Relaxed structures: Fm-3m Ag(110) on Pnma LaFeO3(100)

4 cells of Ag(110) on 1 of LaFeO3(100), with [1-10] along [001]; the film is strained by −4.2% and −4.2% in the plane and +5.3% along its normal. The learned potential PET-MAD placed the film on the substrate, for up to three pairs of terminations. DFT then relaxed up to 6 Å on each side of the interface, with the rest of the substrate held and the rest of the film rigid, and the same atoms of each slab alone.

The interface (Ag32Fe14La14O42), relaxed in r2SCAN+rVV10:
102
Lattice="5.5332 0 0 0 7.8196 0 0 0 44.8" pbc="T T F"
O 3.807 0.089 6.902
O 3.803 3.819 6.901
La 2.934 5.866 7.731
O 0.402 1.957 7.772
Fe 5.383 0.086 7.946
Fe 5.381 3.827 7.945
O 5.338 5.861 7.938
La 2.817 1.957 7.954
O 1.54 4.141 8.972
O 1.538 7.588 8.968
O 4.352 0.262 9.54
O 4.351 3.643 9.538
La 0.08 5.864 10.422
Fe 2.748 0.021 10.602
O 2.384 1.955 10.564
Fe 2.749 3.89 10.602
O 3.104 5.865 10.59
La 5.513 1.955 10.805
O 1.223 4.206 11.825
O 1.223 7.522 11.825
O 3.972 0.311 12.166
O 3.972 3.599 12.166
La 2.731 5.865 13.203
O 0.413 1.955 13.292
Fe 0 0 13.369
Fe 0 3.91 13.369
O 5.12 5.865 13.447
La 2.802 1.955 13.535
O 1.561 4.221 14.573
O 1.561 7.508 14.573
O 4.328 0.311 14.938
O 4.328 3.599 14.938
La 0.035 5.865 15.975
Fe 2.767 0 16.141
O 2.353 1.955 16.063
Fe 2.767 3.91 16.141
O 3.18 5.865 16.219
La 5.498 1.955 16.307
O 1.206 4.221 17.345
O 1.206 7.508 17.345
O 3.972 0.311 17.709
O 3.972 3.599 17.709
La 2.731 5.865 18.747
O 0.413 1.955 18.835
Fe 0 0 18.913
Fe 0 3.91 18.913
O 5.12 5.865 18.991
La 2.802 1.955 19.079
O 1.561 4.221 20.117
O 1.561 7.508 20.117
O 4.323 0.303 20.494
O 4.324 3.607 20.495
La 0.026 5.865 21.5
O 2.386 1.955 21.641
Fe 2.772 0.001 21.691
Fe 2.772 3.91 21.691
O 3.158 5.865 21.758
La 5.481 1.955 21.879
O 1.165 4.168 22.801
O 1.165 7.561 22.801
O 3.93 0.268 23.348
O 3.93 3.642 23.348
O 0.258 1.956 24.337
La 2.762 5.866 24.272
Fe 0.072 3.974 24.419
O 5.164 5.865 24.425
Fe 0.072 7.757 24.419
La 2.668 1.956 24.602
O 1.754 4.05 25.436
O 1.754 7.681 25.435
Ag 0.431 3.97 27.321
Ag 3.247 3.983 27.335
Ag 0.432 7.785 27.32
Ag 3.248 7.771 27.334
Ag 4.612 1.966 28.712
Ag 1.854 1.966 28.764
Ag 1.849 5.878 28.892
Ag 4.618 5.878 28.856
Ag 0.469 0.05 30.329
Ag 3.24 0.044 30.345
Ag 0.469 3.885 30.327
Ag 3.24 3.891 30.343
Ag 4.624 5.877 31.846
Ag 1.857 1.968 31.871
Ag 4.623 1.968 31.863
Ag 1.855 5.877 31.852
Ag 0.474 0.013 33.386
Ag 3.241 0.013 33.386
Ag 0.474 3.922 33.386
Ag 3.241 3.922 33.386
Ag 1.862 1.968 34.897
Ag 4.628 1.968 34.897
Ag 1.862 5.877 34.897
Ag 4.628 5.877 34.897
Ag 0.476 0.014 36.449
Ag 3.242 0.014 36.449
Ag 0.476 3.924 36.449
Ag 3.242 3.924 36.449
Ag 1.857 1.969 37.903
Ag 4.624 1.969 37.903
Ag 1.857 5.879 37.903
Ag 4.624 5.879 37.903

The strained slab of Fm-3m Ag(110) alone (Ag32), relaxed in r2SCAN+rVV10:
32
Lattice="5.5332 0 0 0 7.8196 0 0 0 24" pbc="T T F"
Ag 0.476 0.028 6.721
Ag 3.243 0.028 6.721
Ag 0.476 3.914 6.719
Ag 3.243 3.913 6.719
Ag 1.86 1.972 8.188
Ag 4.627 1.971 8.19
Ag 1.861 5.879 8.162
Ag 4.627 5.879 8.162
Ag 0.476 0.006 9.728
Ag 3.243 0.006 9.728
Ag 0.477 3.932 9.729
Ag 3.243 3.932 9.731
Ag 1.858 1.967 11.238
Ag 4.625 1.967 11.236
Ag 1.859 5.878 11.243
Ag 4.625 5.878 11.243
Ag 0.474 0.011 12.764
Ag 3.24 0.011 12.764
Ag 0.474 3.921 12.764
Ag 3.24 3.921 12.764
Ag 1.861 1.966 14.275
Ag 4.628 1.966 14.275
Ag 1.861 5.876 14.275
Ag 4.628 5.876 14.275
Ag 0.475 0.013 15.827
Ag 3.241 0.013 15.827
Ag 0.475 3.922 15.827
Ag 3.241 3.922 15.827
Ag 1.857 1.968 17.281
Ag 4.623 1.968 17.281
Ag 1.857 5.878 17.281
Ag 4.623 5.878 17.281

The interface (Ag32Fe14La14O42), relaxed in r2SCAN+rVV10:
102
Lattice="5.5332 0 0 0 7.8196 0 0 0 44.8" pbc="T T F"
O 3.826 0.021 6.944
O 2.05 3.878 6.887
Fe 0.411 3.865 7.835
O 5.289 5.624 7.834
O 0.181 1.993 7.879
La 2.92 5.769 7.913
Fe 5.365 0.057 7.955
La 2.816 1.887 7.997
O 1.488 7.561 8.831
O 4.061 3.632 9.346
O 1.283 4.092 9.476
O 4.355 0.176 9.59
La 0.024 5.834 10.528
O 2.352 1.876 10.603
Fe 2.776 0.005 10.726
La 5.479 2.037 10.747
Fe 2.728 3.854 10.7
O 3.069 5.876 10.659
O 1.2 7.496 11.852
O 1.254 4.212 11.995
O 3.972 0.311 12.225
O 3.972 3.599 12.225
La 2.731 5.865 13.263
Fe 0 0 13.429
O 0.413 1.955 13.351
Fe 0 3.91 13.429
O 5.12 5.865 13.506
La 2.802 1.955 13.594
O 1.561 4.221 14.632
O 1.561 7.508 14.632
O 4.328 0.311 14.997
O 4.328 3.599 14.997
La 0.035 5.865 16.035
O 2.353 1.955 16.123
Fe 2.767 0 16.2
Fe 2.767 3.91 16.2
O 3.18 5.865 16.278
La 5.498 1.955 16.366
O 1.206 4.221 17.404
O 1.206 7.508 17.404
O 3.972 0.311 17.769
O 3.972 3.599 17.769
La 2.731 5.865 18.806
O 0.413 1.955 18.895
Fe 0 0 18.972
Fe 0 3.91 18.972
O 5.12 5.865 19.05
La 2.802 1.955 19.138
O 1.561 4.221 20.176
O 1.561 7.508 20.176
O 4.285 3.589 20.43
O 4.333 0.294 20.556
La 0.047 5.837 21.641
Fe 2.774 0.001 21.729
O 2.409 1.98 21.706
Fe 2.808 3.947 21.711
La 5.518 1.94 21.841
O 3.167 5.894 21.818
O 1.149 7.629 22.8
O 4.236 3.669 22.981
O 1.488 4.162 23.237
O 3.939 0.285 23.412
O 0.271 2.028 24.409
La 2.83 5.939 24.391
O 5.283 5.911 24.359
Fe 0.109 0.012 24.468
La 2.705 2.048 24.472
Fe 5.399 3.958 24.473
O 1.776 7.777 25.404
O 3.723 3.928 25.523
Ag 5.3 0.118 27.292
Ag 5.307 4.055 27.31
Ag 2.478 4.06 27.42
Ag 2.579 0.113 27.462
Ag 1.137 2.089 28.827
Ag 3.925 2.084 28.83
Ag 1.135 5.984 28.863
Ag 3.929 5.989 28.867
Ag 2.526 0.137 30.374
Ag 5.312 0.138 30.371
Ag 2.538 4.03 30.383
Ag 5.288 4.026 30.372
Ag 1.149 2.084 31.892
Ag 3.917 2.08 31.888
Ag 1.149 5.993 31.884
Ag 3.917 5.997 31.882
Ag 2.533 0.129 33.417
Ag 5.299 0.129 33.417
Ag 2.533 4.038 33.417
Ag 5.299 4.038 33.417
Ag 1.153 2.083 34.927
Ag 3.92 2.083 34.927
Ag 1.153 5.993 34.927
Ag 3.92 5.993 34.927
Ag 2.534 0.13 36.479
Ag 5.301 0.13 36.479
Ag 2.534 4.04 36.479
Ag 5.301 4.04 36.479
Ag 1.149 2.085 37.933
Ag 3.916 2.085 37.933
Ag 1.149 5.995 37.933
Ag 3.916 5.995 37.933
